Relaxed structures: P63/mmc MoTe2(0001) on P42/mmc PtS(110)

8 cells of MoTe2(0001) on 3 of PtS(110), with [1-100] along [001]; the film is strained by +4.0% and −0.3% in the plane and −1.2% along its normal. The learned potential PET-MAD placed the film on the substrate, for up to three pairs of terminations. DFT then relaxed up to 6 Å on each side of the interface, with the rest of the substrate held and the rest of the film rigid, and the same atoms of each slab alone.

The interface (32 Mo, 54 Pt, 54 S and 64 Te atoms), relaxed in r2SCAN+rVV10:
204
Lattice="0 6.1213 0 -14.7493 0 0 0 0 60.48" pbc="T T F"
S -10.036 1.291 6.622
S -5.12 1.291 6.622
S -0.203 1.291 6.622
S -14.565 4.382 6.63
S -9.649 4.382 6.63
S -4.732 4.382 6.63
Pt -11.448 5.682 6.554
Pt -6.531 5.682 6.554
Pt -1.615 5.682 6.554
Pt -11.001 2.947 7.883
Pt -6.084 2.947 7.883
Pt -1.168 2.947 7.883
Pt -13.614 6.05 7.989
Pt -8.697 6.05 7.989
Pt -3.781 6.05 7.989
S -12.332 1.513 9.161
S -7.416 1.513 9.161
S -2.499 1.513 9.161
S -12.24 4.539 9.178
S -7.323 4.539 9.178
S -2.407 4.539 9.178
Pt -13.502 3.052 10.407
Pt -8.586 3.052 10.407
Pt -3.67 3.052 10.407
Pt -11.043 6.115 10.366
Pt -6.127 6.115 10.366
Pt -1.21 6.115 10.366
S -9.833 1.53 11.61
S -4.916 1.53 11.61
S 0 1.53 11.61
S -9.833 4.591 11.61
S -4.916 4.591 11.61
S 0 4.591 11.61
Pt -13.52 0 12.839
Pt -8.604 0 12.839
Pt -3.687 0 12.839
Pt -11.062 3.061 12.839
Pt -6.146 3.061 12.839
Pt -1.229 3.061 12.839
S -12.291 1.53 14.069
S -7.375 1.53 14.069
S -2.458 1.53 14.069
S -12.291 4.591 14.069
S -7.375 4.591 14.069
S -2.458 4.591 14.069
Pt -11.062 0 15.298
Pt -6.146 0 15.298
Pt -1.229 0 15.298
Pt -13.52 3.061 15.298
Pt -8.604 3.061 15.298
Pt -3.687 3.061 15.298
S -9.833 1.53 16.527
S -4.916 1.53 16.527
S 0 1.53 16.527
S -9.833 4.591 16.527
S -4.916 4.591 16.527
S 0 4.591 16.527
Pt -13.52 0 17.756
Pt -8.604 0 17.756
Pt -3.687 0 17.756
Pt -11.062 3.061 17.756
Pt -6.146 3.061 17.756
Pt -1.229 3.061 17.756
S -12.291 1.53 18.985
S -7.375 1.53 18.985
S -2.458 1.53 18.985
S -12.291 4.591 18.985
S -7.375 4.591 18.985
S -2.458 4.591 18.985
Pt -11.062 0 20.214
Pt -6.146 0 20.214
Pt -1.229 0 20.214
Pt -13.52 3.061 20.214
Pt -8.604 3.061 20.214
Pt -3.687 3.061 20.214
S -9.833 1.53 21.443
S -4.916 1.53 21.443
S 0 1.53 21.443
S -9.833 4.591 21.443
S -4.916 4.591 21.443
S 0 4.591 21.443
Pt -3.668 0.001 22.645
Pt -13.52 0.001 22.67
Pt -8.597 0.006 22.681
Pt -11.088 3.062 22.67
Pt -6.141 3.067 22.671
Pt -1.221 3.061 22.666
S -12.321 1.527 23.906
S -7.364 1.536 23.898
S -2.472 1.531 23.872
S -12.324 4.597 23.902
S -7.352 4.615 23.904
S -2.45 4.603 23.87
Pt -3.768 3.071 25.038
Pt -6.061 0.037 25.136
Pt -13.722 3.079 25.08
Pt -8.619 3.067 25.116
Pt -10.972 6.11 25.138
Pt -1.226 0.032 25.152
S -4.913 4.579 26.343
S -9.808 1.536 26.383
S -4.953 1.613 26.389
S -0.223 1.643 26.437
S -9.916 4.514 26.4
S -0.121 4.58 26.41
Pt -11.52 2.957 26.561
Pt -6.515 3.131 27.034
Pt -1.788 3.199 27.04
Te -3.271 2.851 29.494
Te -7.105 2.815 29.61
Te -14.336 2.861 29.634
Te -12.544 5.928 29.616
Te -8.915 5.918 29.625
Te -5.223 5.914 29.561
Te -1.468 5.92 29.556
Te -10.759 2.851 29.684
Mo -5.168 1.86 31.297
Mo -1.485 1.863 31.332
Mo -3.345 4.914 31.287
Mo -12.563 1.838 31.443
Mo -8.912 1.83 31.425
Mo -14.401 4.924 31.373
Mo -10.728 4.915 31.424
Mo -7.048 4.916 31.352
Te -7 2.844 33.107
Te -3.344 2.867 33.068
Te -5.172 5.926 33.077
Te -1.534 5.92 33.096
Te -14.438 2.861 33.153
Te -10.727 2.851 33.205
Te -12.585 5.896 33.191
Te -8.861 5.894 33.18
Te -12.575 1.881 36.609
Te -8.888 1.881 36.609
Te -5.2 1.881 36.609
Te -1.513 1.881 36.609
Te -14.419 4.942 36.609
Te -10.731 4.942 36.609
Te -7.044 4.942 36.609
Te -3.357 4.942 36.609
Mo -14.419 2.886 38.386
Mo -10.732 2.886 38.386
Mo -7.045 2.886 38.386
Mo -3.357 2.886 38.386
Mo -12.576 5.947 38.386
Mo -8.888 5.947 38.386
Mo -5.201 5.947 38.386
Mo -1.514 5.947 38.386
Te -12.575 1.881 40.162
Te -8.888 1.881 40.162
Te -5.201 1.881 40.162
Te -1.514 1.881 40.162
Te -14.419 4.942 40.162
Te -10.732 4.942 40.162
Te -7.045 4.942 40.162
Te -3.357 4.942 40.162
Te -14.413 2.883 43.643
Te -10.726 2.883 43.643
Te -7.038 2.883 43.643
Te -3.351 2.883 43.643
Te -12.569 5.944 43.643
Te -8.882 5.944 43.643
Te -5.195 5.944 43.643
Te -1.507 5.944 43.643
Mo -12.569 1.878 45.419
Mo -8.882 1.878 45.419
Mo -5.195 1.878 45.419
Mo -1.507 1.878 45.419
Mo -14.413 4.939 45.419
Mo -10.726 4.939 45.419
Mo -7.038 4.939 45.419
Mo -3.351 4.939 45.419
Te -14.413 2.882 47.195
Te -10.726 2.882 47.195
Te -7.039 2.882 47.195
Te -3.351 2.882 47.195
Te -12.57 5.943 47.195
Te -8.882 5.943 47.195
Te -5.195 5.943 47.195
Te -1.508 5.943 47.195
Te -12.576 1.911 50.576
Te -8.889 1.911 50.576
Te -5.202 1.911 50.576
Te -1.514 1.911 50.576
Te -14.42 4.972 50.576
Te -10.733 4.972 50.576
Te -7.045 4.972 50.576
Te -3.358 4.972 50.576
Mo -14.419 2.917 52.346
Mo -10.732 2.917 52.346
Mo -7.045 2.917 52.346
Mo -3.357 2.917 52.346
Mo -12.576 5.978 52.346
Mo -8.888 5.978 52.346
Mo -5.201 5.978 52.346
Mo -1.514 5.978 52.346
Te -12.573 1.914 54.117
Te -8.886 1.914 54.117
Te -5.199 1.914 54.117
Te -1.512 1.914 54.117
Te -14.417 4.974 54.117
Te -10.73 4.974 54.117
Te -7.043 4.974 54.117
Te -3.355 4.974 54.117

The strained slab of P63/mmc MoTe2(0001) alone (32 Mo and 64 Te atoms), relaxed in r2SCAN+rVV10:
96
Lattice="0 6.1213 0 -14.7493 0 0 0 0 38.4" pbc="T T F"
Te -14.445 2.884 6.984
Te -10.758 2.884 6.984
Te -7.071 2.884 6.984
Te -3.383 2.884 6.984
Te -12.601 5.945 6.984
Te -8.914 5.945 6.984
Te -5.227 5.945 6.984
Te -1.54 5.945 6.984
Mo -12.601 1.884 8.755
Mo -8.914 1.884 8.755
Mo -5.227 1.884 8.755
Mo -1.54 1.884 8.755
Mo -14.445 4.944 8.755
Mo -10.758 4.944 8.755
Mo -7.071 4.944 8.755
Mo -3.383 4.944 8.755
Te -14.444 2.886 10.526
Te -10.756 2.886 10.526
Te -7.069 2.886 10.526
Te -3.382 2.886 10.526
Te -12.6 5.947 10.526
Te -8.913 5.947 10.526
Te -5.225 5.947 10.526
Te -1.538 5.947 10.526
Te -12.607 1.921 13.907
Te -8.919 1.921 13.907
Te -5.232 1.921 13.907
Te -1.545 1.921 13.907
Te -14.45 4.982 13.907
Te -10.763 4.982 13.907
Te -7.076 4.982 13.907
Te -3.388 4.982 13.907
Mo -14.451 2.926 15.684
Mo -10.763 2.926 15.684
Mo -7.076 2.926 15.684
Mo -3.389 2.926 15.684
Mo -12.607 5.987 15.684
Mo -8.92 5.987 15.684
Mo -5.232 5.987 15.684
Mo -1.545 5.987 15.684
Te -12.607 1.921 17.461
Te -8.92 1.921 17.461
Te -5.232 1.921 17.461
Te -1.545 1.921 17.461
Te -14.451 4.982 17.461
Te -10.763 4.982 17.461
Te -7.076 4.982 17.461
Te -3.389 4.982 17.461
Te -14.444 2.923 20.941
Te -10.757 2.923 20.941
Te -7.07 2.923 20.941
Te -3.382 2.923 20.941
Te -12.601 5.984 20.941
Te -8.913 5.984 20.941
Te -5.226 5.984 20.941
Te -1.539 5.984 20.941
Mo -12.601 1.918 22.718
Mo -8.914 1.918 22.718
Mo -5.226 1.918 22.718
Mo -1.539 1.918 22.718
Mo -14.444 4.979 22.718
Mo -10.757 4.979 22.718
Mo -7.07 4.979 22.718
Mo -3.382 4.979 22.718
Te -14.445 2.922 24.494
Te -10.758 2.922 24.494
Te -7.07 2.922 24.494
Te -3.383 2.922 24.494
Te -12.601 5.983 24.494
Te -8.914 5.983 24.494
Te -5.226 5.983 24.494
Te -1.539 5.983 24.494
Te -12.608 1.952 27.874
Te -8.921 1.952 27.874
Te -5.233 1.952 27.874
Te -1.546 1.952 27.874
Te -14.451 5.012 27.874
Te -10.764 5.012 27.874
Te -7.077 5.012 27.874
Te -3.389 5.012 27.874
Mo -14.451 2.957 29.645
Mo -10.764 2.957 29.645
Mo -7.076 2.957 29.645
Mo -3.389 2.957 29.645
Mo -12.607 6.018 29.645
Mo -8.92 6.018 29.645
Mo -5.233 6.018 29.645
Mo -1.545 6.018 29.645
Te -12.605 1.954 31.416
Te -8.918 1.954 31.416
Te -5.23 1.954 31.416
Te -1.543 1.954 31.416
Te -14.449 5.014 31.416
Te -10.761 5.014 31.416
Te -7.074 5.014 31.416
Te -3.387 5.014 31.416
